Relaxed structures from a DFT study of gaseous SiCp; name: (cyclopentadienyl)silicon

They can include metastable forms and fragments. An ion may have rearranged or come apart. Learned potentials proposed many of the starting structures.

The neutral form of SiCp (5 C, 5 H and 1 Si atoms, doublet), relaxed in ωB97X-D3(BJ):
11
pbc="F F F"
Si 1.027 -1.052 -1.199
C -1.096 -0.5 0.425
C -0.817 0.107 -0.847
C 0.423 0.818 -0.74
C 1.01 0.371 0.49
C 0.005 -0.34 1.231
H -1.972 -1.093 0.646
H -1.511 0.202 -1.67
H 0.81 1.565 -1.416
H 1.965 0.702 0.873
H 0.155 -0.781 2.207

The cation of SiCp (5 C, 5 H and 1 Si atoms, charge +1, singlet), relaxed in ωB97X-D3(BJ):
11
pbc="F F F"
Si 0.699 -1.227 -0.716
C -1.044 -0.549 0.322
C -0.851 0.241 -0.844
C 0.407 0.892 -0.731
C 0.993 0.504 0.506
C 0.096 -0.387 1.156
H -1.885 -1.2 0.516
H -1.52 0.295 -1.692
H 0.863 1.528 -1.477
H 1.971 0.794 0.864
H 0.272 -0.892 2.095

The anion of SiCp (5 C, 5 H and 1 Si atoms, charge -1, singlet), relaxed in ωB97X-D3(BJ):
11
pbc="F F F"
Si 1.256 -0.884 1.249
C -0.444 -0.166 1.163
C 0.516 0.864 0.601
C 0.328 0.882 -0.88
C -0.161 -0.318 -1.238
C -0.297 -1.134 0.004
H -1.347 0.028 1.743
H 0.699 1.787 1.149
H 0.64 1.683 -1.543
H -0.323 -0.681 -2.248
H -0.868 -2.061 0.001
